Relaxed structures from a DFT study of a free-standing 0.96 nm thick (100) film of Ir (Fm-3m); 5 atomic layers

They can include metastable forms, forms that only their symmetry keeps from distorting, and reference structures, such as a clean host or a free molecule. Many lattices were held, and may come from another functional.

A film (5 Ir atoms), relaxed in PBEsol:
5
Lattice="2.724 0 0 0 2.724 0 0 0 22.7" pbc="T T F"
Ir 0 0 7.617
Ir 1.362 1.362 9.415
Ir 0 0 11.35
Ir 1.362 1.362 13.285
Ir 0 0 15.083

A film (5 Ir atoms), relaxed in r2SCAN:
5
Lattice="2.724 0 0 0 2.724 0 0 0 22.7" pbc="T T F"
Ir 0 0 7.591
Ir 1.362 1.362 9.401
Ir 0 0 11.35
Ir 1.362 1.362 13.299
Ir 0 0 15.109
